Relaxed structures from a DFT study of an O vacancy near the interface of Al2O3 on 4H-SiC(0001)

They can include metastable forms and reference structures, such as a clean host or a free molecule. Learned potentials proposed many of the starting structures, and made any amorphous part.

A periodic cell (Al50C75H4O80Si75), relaxed in r2SCAN:
284
Lattice="11.0974 0 0 -0.4268 11.0892 0 0.2194 0.2714 24.2736" pbc="T T T"
C 0.005 0.136 0.028
C 8.123 0.837 0.127
C 10.286 3.107 0.2
C 7.273 3.779 0.218
C 4.281 4.471 0.195
C 0.372 8.216 0.152
C 5.559 9.665 0.214
C 5.146 1.542 0.323
C 2.213 2.365 0.331
C 3.407 7.522 0.274
C 2.55 10.487 0.261
C 1.26 5.252 0.359
C 9.411 5.997 0.417
C 6.457 6.701 0.351
C 8.486 8.909 0.383
Si 8.976 10.714 0.746
Si 6.451 0.299 0.831
Si 0.432 1.834 0.762
Si 8.566 2.555 0.782
Si 4.717 6.203 0.795
Si 1.667 7.028 0.85
Si 0.793 9.958 0.758
Si 5.578 3.299 0.865
Si 7.689 5.463 0.94
Si 3.881 9.226 0.895
Si 3.458 1.093 0.973
Si 2.623 4.074 0.964
Si 10.672 4.758 1.04
Si 9.841 7.724 0.964
Si 6.781 8.445 1.002
C 6.436 0.318 2.74
C 0.461 1.808 2.699
C 8.567 2.54 2.716
C 4.695 6.241 2.734
C 0.858 9.948 2.693
C 8.988 10.672 2.689
C 3.442 1.069 2.814
C 5.573 3.285 2.764
C 2.586 4.04 2.822
C 7.704 5.481 2.816
C 1.708 6.986 2.755
C 9.838 7.719 2.824
C 6.82 8.454 2.845
C 3.847 9.218 2.773
C 10.683 4.754 2.869
Si 9.844 1.309 3.346
Si 1.715 0.569 3.372
Si 6.863 2.047 3.372
Si 3.877 2.805 3.425
Si 0.88 3.514 3.418
Si 8.969 4.244 3.436
Si 5.982 5.012 3.405
Si 3.005 5.769 3.409
Si 0.022 6.493 3.445
Si 8.121 7.215 3.433
Si 5.113 7.956 3.417
Si 2.134 8.718 3.373
Si 10.261 9.46 3.379
Si 7.286 10.19 3.391
Si 4.308 10.924 3.412
C 1.73 0.565 5.272
C 9.846 1.31 5.261
C 6.857 2.046 5.278
C 3.874 2.791 5.309
C 0.885 3.515 5.305
C 8.983 4.255 5.319
C 5.991 5.012 5.3
C 3.01 5.754 5.303
C 0.028 6.484 5.322
C 8.132 7.221 5.315
C 5.13 7.96 5.307
C 2.151 8.706 5.279
C 10.27 9.452 5.278
C 7.289 10.184 5.286
C 4.3 10.918 5.298
Si 6.434 0.321 5.915
Si 3.439 1.06 5.911
Si 0.455 1.792 5.91
Si 8.56 2.53 5.917
Si 5.585 3.283 5.921
Si 2.59 4.022 5.926
Si 10.699 4.751 5.931
Si 7.704 5.495 5.931
Si 4.715 6.239 5.938
Si 1.735 6.98 5.932
Si 9.843 7.725 5.921
Si 6.848 8.457 5.923
Si 3.86 9.195 5.926
Si 0.878 9.933 5.91
Si 8.992 10.68 5.907
C 6.428 0.311 7.8
C 3.445 1.06 7.798
C 0.465 1.79 7.798
C 8.558 2.529 7.808
C 5.594 3.283 7.809
C 2.598 4.017 7.815
C 10.706 4.75 7.815
C 7.718 5.499 7.81
C 4.728 6.236 7.824
C 1.744 6.968 7.819
C 9.85 7.723 7.798
C 6.852 8.453 7.811
C 3.867 9.193 7.82
C 0.892 9.922 7.799
C 8.993 10.675 7.793
Si 8.127 0.801 8.433
Si 5.159 1.554 8.422
Si 2.174 2.291 8.436
Si 10.271 3.014 8.423
Si 4.31 4.508 8.444
Si 9.427 5.999 8.437
Si 0.461 8.194 8.44
Si 8.563 8.947 8.432
Si 2.592 10.43 8.444
Si 10.708 11.149 8.421
Si 7.298 3.787 8.455
Si 1.316 5.241 8.454
Si 6.442 6.724 8.459
Si 3.448 7.467 8.457
Si 5.578 9.679 8.462
C 8.112 0.79 10.331
C 5.164 1.563 10.296
C 10.264 2.997 10.302
C 4.318 4.5 10.341
C 9.448 6.009 10.308
C 6.454 6.718 10.344
C 0.477 8.177 10.333
C 8.564 8.949 10.31
C 2.601 10.438 10.347
C 10.718 11.132 10.303
C 2.186 2.294 10.35
C 7.314 3.804 10.376
C 1.32 5.221 10.364
C 3.446 7.46 10.357
C 5.575 9.672 10.376
Si 0.464 1.774 10.895
Si 8.554 2.51 10.89
Si 5.611 3.276 10.927
Si 10.681 4.734 10.934
Si 9.854 7.731 10.941
Si 0.899 9.899 10.934
Si 8.994 10.664 10.9
Si 6.398 0.314 10.979
Si 3.475 1.077 10.952
Si 2.614 4.015 10.95
Si 7.776 5.553 11.031
Si 4.753 6.233 10.951
Si 1.744 6.935 10.969
Si 6.868 8.436 11.001
Si 3.867 9.184 10.96
H 0.486 1.725 12.37
H 4.722 6.205 12.443
O 10.573 4.649 12.517
O 9.092 10.731 12.537
O 6.194 0.394 12.623
O 3.619 1.163 12.629
O 8.458 2.425 12.554
O 5.604 3.186 12.6
O 2.773 4.021 12.632
O 1.849 6.891 12.637
O 9.76 7.894 12.592
O 6.917 8.307 12.601
O 3.747 9.283 12.621
O 0.896 9.711 12.574
O 7.987 5.723 12.66
Al 8.123 7.423 13.541
Al 4.254 10.877 13.512
Al 4.008 2.889 13.559
Al 2.078 8.515 13.638
Al 10.191 9.433 13.649
Al 6.907 2.298 13.716
Al 9.372 4.069 13.657
Al 9.583 1.029 13.759
Al 2.572 5.421 13.94
O 10.34 2.603 14.158
O 10.492 11.104 14.423
O 7.976 0.995 14.603
O 5.117 1.88 14.617
O 7.737 3.733 14.553
O 8.741 8.873 14.596
O 2.739 10.163 14.615
O 3.941 4.366 14.732
O 2.944 7.085 14.735
O 0.526 8.775 14.709
O 2.039 1.672 14.892
Al 1.103 11.053 14.894
O 1.275 4.541 14.959
O 9.767 5.225 15.023
Al 0.72 2.793 15.078
O 7.614 6.807 15.232
O 5.18 10.441 15.171
Al 7.929 5.104 15.669
Al 6.73 11.145 15.803
Al 0.138 5.479 15.97
Al 3.836 9.617 16.096
Al 8.186 8.338 16.195
Al 4.771 1.359 16.258
Al 4.443 4.362 16.419
Al 2.878 7.14 16.501
Al 0.442 8.597 16.476
O 1.001 6.876 16.574
O 10.985 2.367 16.663
O 6.233 4.366 16.725
O 0.567 10.645 16.664
O 2.299 8.869 16.831
O 6.441 1.373 16.892
O 4.543 8.042 16.943
O 7.47 9.968 16.877
O 9.804 8.404 17.039
O 3.442 11.135 17.021
O 4.037 2.743 17.132
O 8.859 4.964 17.247
O 3.265 5.497 17.271
Al 0.16 0.903 17.613
O 0.359 4.695 17.634
Al 6.87 2.952 17.688
Al 10.067 3.539 17.764
O 7.363 7.426 17.753
Al 1.917 10.413 17.893
O 8.528 2.706 18.195
Al 5.71 7.83 18.298
O 9.796 0.298 18.417
Al 1.911 5.089 18.432
Al 8.477 6.21 18.376
O 1.799 1.021 18.499
Al 3.29 2.034 18.579
O 0.615 8.985 18.746
Al 7.526 10.399 18.678
Al 10.005 8.572 18.796
O 5.844 9.523 18.962
O 2.383 3.469 19.246
O 9.856 6.871 19.249
O 10.671 2.61 19.28
O 6.076 3.396 19.287
O 2.859 9.884 19.256
O 4.637 1.116 19.445
Al 9.166 1.577 19.514
O 7.452 0.84 19.63
O 5.431 6.487 19.58
Al 4.465 10.41 19.649
O 1.8 6.398 19.669
O 8.626 9.328 19.657
O 8.018 5.327 19.815
Al 1.984 8.324 19.796
Al 6.332 5.008 19.992
Al 1.031 2.739 20.213
Al 5.965 1.994 20.416
O 3.608 8.13 20.593
Al 9.437 6.158 20.869
O 0.675 4.163 21.192
Al 4.609 6.91 21.228
O 1.471 1.36 21.339
O 9.747 1.237 21.418
Al 1.595 5.749 21.421
O 8.358 7.396 21.447
O 1.518 8.963 21.434
O 4.577 10.377 21.448
Al 8.62 9.251 21.467
O 4.507 2.508 21.564
O 3.466 5.503 21.627
O -0.053 6.806 21.633
O 7.235 2.381 21.766
O 6.081 4.86 21.773
O 10.282 9.798 21.851
O 7.328 10.48 21.88
O 9.197 4.704 22.024
O 5.901 7.985 21.975
Al 3.141 9.32 21.997
Al 11.181 0.417 22.217
Al 3.107 1.481 22.155
Al 8.253 1.034 22.398
Al 0.213 8.405 22.45
Al 7.546 4.019 22.516
Al 4.258 4.145 22.538
Al 5.851 9.719 22.508
Al 10.813 4.237 22.722
Al 7.296 7.356 22.85
O 2.73 10.945 23.006
O 3.558 8.006 23.101
O 2.754 2.873 23.168
O 1.183 5.3 23.209
O 8.46 8.716 23.288
H 5.372 1.803 23.502
H 9.684 6.283 23.6

A periodic cell (Al50C75H4O80Si75), relaxed in r2SCAN:
284
Lattice="11.0974 0 0 -0.4268 11.0892 0 0.2194 0.2714 24.2736" pbc="T T T"
C 0.081 0.173 0.039
C 8.182 0.837 0.131
C 0.451 8.242 0.148
C 10.345 3.146 0.188
C 7.334 3.8 0.187
C 4.328 4.53 0.21
C 6.491 6.731 0.206
C 8.7 8.991 0.242
C 5.588 9.697 0.22
C 5.201 1.59 0.342
C 3.461 7.621 0.346
C 2.627 10.574 0.342
C 2.267 2.425 0.371
C 1.317 5.305 0.375
C 9.475 6.033 0.397
Si 6.501 0.323 0.828
Si 0.487 1.871 0.764
Si 8.626 2.573 0.767
Si 4.766 6.274 0.796
Si 6.909 8.48 0.784
Si 0.857 9.989 0.768
Si 9.073 10.765 0.786
Si 5.64 3.342 0.861
Si 7.744 5.511 0.875
Si 1.714 7.087 0.855
Si 3.52 1.161 1.025
Si 2.669 4.135 1.001
Si 10.727 4.798 1.037
Si 9.938 7.756 0.951
Si 3.944 9.3 0.978
C 6.49 0.359 2.74
C 0.519 1.855 2.705
C 8.622 2.579 2.704
C 4.758 6.296 2.723
C 6.929 8.496 2.708
C 0.926 9.991 2.707
C 9.059 10.729 2.707
C 5.63 3.333 2.761
C 2.643 4.095 2.846
C 7.751 5.53 2.767
C 1.774 7.034 2.764
C 9.902 7.762 2.812
C 3.915 9.281 2.828
C 3.501 1.133 2.854
C 10.737 4.798 2.865
Si 1.77 0.615 3.386
Si 9.902 1.358 3.355
Si 6.919 2.088 3.365
Si 3.935 2.861 3.445
Si 0.932 3.559 3.426
Si 9.016 4.29 3.413
Si 6.042 5.06 3.39
Si 3.065 5.827 3.417
Si 0.082 6.537 3.442
Si 8.183 7.261 3.39
Si 5.21 8.015 3.374
Si 2.196 8.763 3.394
Si 10.324 9.501 3.381
Si 7.351 10.223 3.356
Si 4.369 10.982 3.439
C 1.777 0.605 5.285
C 9.894 1.352 5.268
C 6.906 2.084 5.273
C 3.924 2.837 5.323
C 0.932 3.555 5.312
C 9.026 4.296 5.303
C 6.042 5.051 5.288
C 3.063 5.799 5.309
C 0.078 6.521 5.32
C 8.18 7.259 5.287
C 5.2 8.002 5.279
C 2.202 8.744 5.294
C 10.321 9.487 5.279
C 7.338 10.214 5.264
C 4.35 10.965 5.316
Si 6.488 0.356 5.91
Si 3.486 1.102 5.921
Si 0.5 1.83 5.919
Si 8.605 2.571 5.913
Si 5.636 3.323 5.92
Si 2.637 4.065 5.932
Si 10.741 4.789 5.927
Si 7.752 5.536 5.918
Si 4.771 6.282 5.925
Si 1.782 7.019 5.938
Si 9.888 7.759 5.913
Si 6.904 8.493 5.91
Si 3.917 9.232 5.919
Si 0.926 9.97 5.918
Si 9.039 10.714 5.9
C 6.472 0.343 7.796
C 3.483 1.09 7.805
C 0.502 1.82 7.806
C 8.597 2.563 7.806
C 5.634 3.315 7.808
C 2.635 4.05 7.82
C 10.739 4.78 7.813
C 7.757 5.531 7.803
C 4.768 6.269 7.814
C 1.779 6.998 7.825
C 9.885 7.75 7.794
C 6.894 8.483 7.8
C 3.911 9.221 7.816
C 0.928 9.953 7.805
C 9.032 10.704 7.792
Si 8.167 0.832 8.43
Si 5.198 1.582 8.418
Si 2.21 2.319 8.439
Si 10.307 3.045 8.426
Si 4.348 4.541 8.44
Si 9.462 6.027 8.439
Si 6.479 6.754 8.45
Si 0.492 8.226 8.443
Si 8.599 8.975 8.429
Si 2.628 10.455 8.446
Si 10.745 11.177 8.43
Si 7.336 3.818 8.453
Si 1.346 5.268 8.456
Si 3.486 7.496 8.455
Si 5.62 9.71 8.454
C 8.143 0.814 10.33
C 5.192 1.583 10.293
C 2.214 2.313 10.35
C 10.292 3.019 10.306
C 4.345 4.524 10.34
C 9.473 6.028 10.317
C 6.48 6.74 10.333
C 0.493 8.203 10.336
C 8.59 8.968 10.309
C 10.746 11.152 10.32
C 7.341 3.823 10.376
C 1.338 5.239 10.367
C 3.472 7.483 10.355
C 5.609 9.699 10.366
C 2.625 10.455 10.352
Si 3.499 1.092 10.944
Si 0.491 1.797 10.902
Si 8.584 2.529 10.893
Si 5.636 3.296 10.924
Si 2.638 4.034 10.939
Si 9.017 10.68 10.901
Si 6.429 0.338 10.974
Si 10.699 4.75 10.954
Si 7.794 5.571 11.027
Si 4.779 6.258 10.95
Si 1.76 6.959 10.954
Si 9.87 7.749 10.951
Si 6.89 8.456 10.996
Si 3.902 9.207 10.958
Si 0.924 9.914 10.959
H 0.512 1.758 12.381
H 4.752 6.226 12.441
O 10.563 4.631 12.539
O 9.083 10.723 12.542
O 6.223 0.436 12.625
O 3.634 1.166 12.628
O 8.483 2.431 12.562
O 5.618 3.184 12.599
O 2.781 4.01 12.623
O 1.806 6.906 12.61
O 9.746 7.896 12.606
O 6.918 8.315 12.596
O 3.817 9.312 12.606
O 0.909 9.708 12.607
O 7.973 5.725 12.656
Al 4.035 2.864 13.539
Al 8.09 7.396 13.548
Al 4.266 10.871 13.491
Al 6.9 2.26 13.702
Al 9.364 4.011 13.671
Al 1.982 8.448 13.669
Al 10.125 9.402 13.687
Al 9.571 0.998 13.777
Al 2.539 5.324 13.956
O 10.331 2.557 14.211
O 10.448 11.057 14.456
O 7.965 0.971 14.612
O 5.108 1.851 14.629
O 7.715 3.693 14.56
O 8.674 8.855 14.622
O 2.713 10.066 14.617
O 3.923 4.295 14.732
O 2.859 6.984 14.706
O 0.451 8.726 14.753
O 2.019 1.556 14.935
Al 1.068 10.94 14.889
O 1.254 4.44 14.988
Al 0.71 2.682 15.139
O 9.73 5.153 15.062
O 7.612 6.751 15.229
O 5.133 10.452 15.17
Al 7.915 5.05 15.695
Al 6.701 11.129 15.797
Al 0.101 5.385 15.977
Al 3.806 9.523 16.054
Al 8.133 8.302 16.224
Al 4.742 1.25 16.253
Al 4.425 4.251 16.412
Al 2.812 7.045 16.457
O 0.931 6.793 16.583
Al 0.316 8.518 16.566
O 0.581 10.552 16.649
O 10.994 2.239 16.742
O 6.199 4.278 16.745
O 4.503 7.924 16.793
O 2.273 8.756 16.806
O 6.403 1.317 16.926
O 7.354 9.936 16.895
O 3.996 2.633 17.137
O 9.677 8.381 17.148
O 3.473 10.994 17.096
O 3.229 5.395 17.216
O 8.793 4.875 17.326
Al 0.231 0.761 17.643
O 0.302 4.586 17.626
Al 6.893 2.899 17.711
O 7.236 7.331 17.688
Al 10.031 3.42 17.824
Al 1.916 10.246 17.88
O 8.54 2.49 18.193
Al 5.6 7.744 18.172
Al 1.881 4.952 18.346
Al 8.506 6.28 18.35
O 1.848 0.84 18.532
Al 3.241 1.946 18.587
O 0.543 8.925 18.609
O 9.596 11.127 18.583
Al 7.141 10.267 18.676
O 5.543 9.437 18.861
Al 9.853 8.838 19.05
O 2.336 3.384 19.203
O 6.107 3.402 19.339
O 9.79 6.976 19.312
O 2.821 9.516 19.253
O 10.62 2.545 19.396
Al 9.225 1.326 19.55
O 1.796 6.285 19.515
O 5.144 6.5 19.518
O 7.387 0.729 19.645
O 4.559 1.074 19.55
Al 1.742 8.094 19.591
O 8.104 9.162 19.583
Al 4.278 10.368 19.641
O 7.914 5.488 19.799
Al 6.261 5.084 19.971
Al 1.002 2.804 20.273
Al 5.997 1.978 20.442
Al 9.383 6.257 20.906
O 10.125 9.153 20.859
Al 4.201 6.985 21.062
O 0.725 4.257 21.193
O 2.602 7.875 21.161
O 9.793 0.858 21.435
O 1.555 1.482 21.364
Al 1.58 5.899 21.434
Al 8.426 9.115 21.387
O 4.308 10.102 21.377
O 4.58 2.606 21.604
O 3.458 5.46 21.604
O -0.023 6.855 21.63
O 7.327 2.284 21.756
O 6.326 5.043 21.823
O 8.219 7.324 21.752
O 5.597 7.795 21.8
O 9.258 4.699 21.965
O 1.034 9.922 21.976
O 7.122 10.257 21.979
Al 0.343 0.303 22.208
Al 3.17 1.596 22.184
Al 2.746 9.509 22.209
Al 8.266 0.808 22.424
Al 10.973 8.544 22.404
Al 7.685 3.921 22.491
Al 4.146 4.16 22.634
Al 6.779 6.734 22.553
Al 5.542 9.499 22.561
Al 10.872 4.322 22.724
O 9.339 9.254 23.084
O 2.951 11.172 23.123
O 2.78 2.972 23.198
O 1.248 5.367 23.221
O 3.712 8.44 23.251
H 5.408 1.839 23.523
H 9.726 6.346 23.581

A periodic cell (Al50C75H4O80Si75, charge +1, net moment 1 μB), relaxed in HSE06:
284
Lattice="11.0974 0 0 -0.4268 11.0892 0 0.2194 0.2714 24.2736" pbc="T T T"
C 8.159 0.796 0.127
C 10.308 3.092 0.237
C 7.294 3.74 0.224
C 4.264 4.434 0.18
C 6.477 6.654 0.225
C 0.422 8.201 0.193
C 8.671 8.914 0.248
C 5.579 9.626 0.182
C 5.156 1.515 0.312
C 3.422 7.51 0.262
C 2.559 10.477 0.25
C 0.037 0.105 0.43
C 2.194 2.34 0.363
C 1.278 5.245 0.393
C 9.446 5.976 0.429
Si 6.466 0.265 0.813
Si 8.59 2.522 0.805
Si 4.728 6.188 0.771
Si 6.885 8.4 0.797
Si 0.444 1.854 0.874
Si 5.588 3.266 0.854
Si 7.718 5.445 0.912
Si 1.695 7.019 0.875
Si 3.907 9.207 0.888
Si 0.855 9.894 0.858
Si 8.983 10.682 0.852
Si 3.469 1.072 0.972
Si 2.621 4.056 1.01
Si 9.902 7.699 0.99
Si 10.694 4.747 1.077
C 6.455 0.298 2.724
C 8.587 2.523 2.728
C 4.725 6.226 2.703
C 6.896 8.439 2.712
C 3.458 1.058 2.816
C 0.479 1.811 2.777
C 5.589 3.269 2.753
C 7.721 5.471 2.792
C 1.742 6.973 2.776
C 9.871 7.708 2.841
C 3.876 9.209 2.762
C 0.9 9.924 2.764
C 9.003 10.668 2.757
C 2.606 4.026 2.851
C 10.705 4.746 2.898
Si 1.742 0.559 3.411
Si 9.858 1.304 3.394
Si 6.88 2.029 3.369
Si 3.9 2.789 3.435
Si 8.984 4.236 3.44
Si 6.006 4.997 3.391
Si 3.037 5.762 3.417
Si 8.15 7.205 3.41
Si 5.174 7.95 3.353
Si 2.176 8.696 3.408
Si 10.287 9.444 3.415
Si 7.301 10.163 3.38
Si 4.33 10.913 3.408
Si 0.9 3.515 3.467
Si 0.051 6.485 3.466
C 1.752 0.559 5.299
C 9.863 1.305 5.292
C 6.876 2.034 5.273
C 3.895 2.781 5.315
C 0.906 3.514 5.338
C 8.999 4.249 5.321
C 6.013 5.001 5.286
C 3.038 5.747 5.307
C 0.052 6.478 5.338
C 8.152 7.215 5.299
C 5.17 7.954 5.263
C 2.183 8.693 5.3
C 10.293 9.443 5.301
C 7.302 10.166 5.277
C 4.319 10.911 5.293
Si 6.453 0.309 5.91
Si 3.463 1.052 5.921
Si 0.475 1.786 5.934
Si 8.574 2.526 5.927
Si 5.608 3.275 5.918
Si 2.616 4.017 5.938
Si 10.714 4.748 5.946
Si 7.722 5.491 5.925
Si 4.746 6.236 5.922
Si 1.76 6.971 5.945
Si 9.861 7.716 5.929
Si 6.872 8.446 5.916
Si 3.894 9.184 5.918
Si 0.904 9.923 5.928
Si 9.006 10.668 5.916
C 6.447 0.306 7.796
C 3.465 1.054 7.803
C 0.482 1.784 7.816
C 8.573 2.527 7.813
C 5.614 3.28 7.804
C 2.618 4.014 7.822
C 10.719 4.747 7.826
C 7.736 5.498 7.806
C 4.75 6.236 7.811
C 1.761 6.961 7.829
C 9.865 7.717 7.806
C 6.871 8.447 7.805
C 3.891 9.186 7.814
C 0.91 9.915 7.811
C 9.008 10.668 7.801
Si 8.143 0.798 8.434
Si 5.178 1.551 8.418
Si 2.194 2.286 8.442
Si 10.286 3.011 8.43
Si 4.331 4.508 8.435
Si 9.441 5.997 8.445
Si 8.578 8.942 8.436
Si 2.612 10.424 8.446
Si 10.725 11.142 8.43
Si 7.317 3.788 8.454
Si 1.331 5.235 8.459
Si 6.46 6.721 8.453
Si 3.467 7.462 8.452
Si 0.475 8.19 8.45
Si 5.598 9.675 8.457
C 8.125 0.791 10.331
C 5.18 1.564 10.289
C 10.277 2.997 10.308
C 4.335 4.5 10.33
C 9.461 6.012 10.319
C 6.468 6.717 10.338
C 3.459 7.458 10.35
C 0.487 8.177 10.347
C 8.575 8.947 10.314
C 10.732 11.128 10.313
C 2.201 2.292 10.352
C 7.332 3.808 10.372
C 1.331 5.216 10.368
C 5.59 9.671 10.368
C 2.613 10.438 10.351
Si 3.492 1.079 10.949
Si 0.477 1.773 10.893
Si 8.567 2.511 10.888
Si 5.631 3.278 10.909
Si 2.632 4.014 10.937
Si 10.689 4.732 10.941
Si 4.766 6.233 10.939
Si 3.88 9.182 10.95
Si 0.912 9.898 10.949
Si 9.004 10.664 10.899
Si 6.41 0.314 10.97
Si 7.788 5.557 11.033
Si 1.757 6.933 10.962
Si 9.861 7.735 10.957
Si 6.877 8.434 10.995
H 0.495 1.727 12.371
H 4.732 6.202 12.431
O 10.569 4.646 12.524
O 9.091 10.734 12.537
O 6.198 0.4 12.61
O 3.636 1.175 12.628
O 8.468 2.431 12.557
O 5.632 3.195 12.585
O 2.799 4.026 12.621
O 1.847 6.889 12.629
O 9.754 7.909 12.614
O 6.916 8.304 12.595
O 3.756 9.281 12.606
O 0.902 9.71 12.6
O 7.991 5.731 12.663
Al 4.056 2.92 13.525
Al 8.109 7.426 13.545
Al 4.264 10.864 13.478
Al 2.062 8.51 13.641
Al 9.567 1.036 13.749
Al 6.917 2.314 13.709
Al 9.371 4.064 13.661
Al 10.149 9.441 13.675
Al 2.571 5.419 13.914
O 10.334 2.598 14.173
O 10.443 11.1 14.449
O 7.966 1.014 14.603
O 5.117 1.912 14.617
O 7.737 3.746 14.562
O 8.704 8.888 14.622
O 2.751 10.134 14.606
O 3.944 4.383 14.724
O 2.907 7.085 14.714
O 0.518 8.846 14.779
O 1.285 4.523 14.948
Al 1.065 10.959 14.86
O 1.987 1.591 14.959
Al 0.717 2.77 15.076
O 9.77 5.196 15.059
O 5.193 10.429 15.12
O 7.633 6.809 15.247
Al 7.946 5.112 15.681
Al 6.696 11.173 15.783
Al 0.161 5.479 15.945
Al 3.862 9.592 16.036
Al 4.732 1.38 16.239
Al 8.16 8.357 16.218
Al 4.436 4.39 16.41
Al 2.853 7.155 16.468
O 0.989 6.891 16.574
Al 0.405 8.615 16.597
O 10.968 2.394 16.698
O 0.581 10.639 16.673
O 6.215 4.371 16.751
O 4.543 7.992 16.832
O 6.391 1.376 16.88
O 2.332 8.877 16.864
O 7.411 10.028 16.924
O 3.528 11.087 17.017
O 9.727 8.435 17.131
O 4.058 2.775 17.15
O 8.826 4.995 17.3
O 3.247 5.53 17.265
Al 0.355 0.967 17.554
O 0.337 4.73 17.614
Al 6.835 2.938 17.671
O 7.285 7.433 17.743
Al 10.021 3.597 17.755
Al 2.004 10.458 17.815
O 8.522 2.59 18.042
Al 5.611 7.754 18.228
O 1.929 1.114 18.358
Al 1.866 5.183 18.409
Al 8.521 6.329 18.372
Al 3.315 2.154 18.62
O 0.565 8.947 18.649
Al 7.128 10.284 18.702
O 10.426 0.373 18.911
Al 9.921 8.742 18.936
O 5.561 9.457 18.931
O 2.343 3.565 19.224
O 10.506 2.861 19.369
O 6.122 3.419 19.354
O 9.788 7.028 19.372
O 2.643 10.026 19.372
O 7.422 0.791 19.537
O 4.603 1.151 19.501
Al 9.09 1.615 19.461
O 5.335 6.434 19.532
O 8.31 9.323 19.567
O 1.714 6.437 19.7
Al 4.286 10.414 19.712
O 8.054 5.415 19.795
Al 1.819 8.381 19.825
Al 6.393 5.066 19.982
Al 0.954 2.921 20.157
Al 5.877 2.036 20.48
O 3.461 8.182 20.544
Al 10.606 11.304 20.652
Al 9.391 6.203 20.94
O 1.389 1.346 21.038
O 10.257 9.606 20.983
Al 4.422 6.907 21.089
O 9.611 1.137 21.231
O 0.698 4.215 21.263
Al 8.534 9.175 21.418
Al 1.496 5.84 21.46
O 1.401 8.945 21.523
O 4.498 10.343 21.482
O 4.365 2.56 21.589
O 3.408 5.495 21.623
O 10.969 6.808 21.726
O 8.277 7.385 21.68
O 7.192 2.317 21.78
O 6.407 5.126 21.811
O 5.745 7.878 21.853
O 7.267 10.338 21.94
O 9.222 4.666 22.029
Al 3.02 9.327 22.05
Al 2.921 1.449 22.106
Al 8.26 0.916 22.397
Al 7.629 3.936 22.542
Al -0.022 8.494 22.512
Al 5.754 9.587 22.502
Al 3.911 4.076 22.632
Al 6.886 6.778 22.576
Al 10.827 4.26 22.78
O 2.624 10.964 23.011
O 3.55 8.044 23.115
O 9.361 9.167 23.124
O 2.568 2.817 23.173
O 1.218 5.308 23.256
H 5.355 1.781 23.492
H 9.718 6.296 23.615
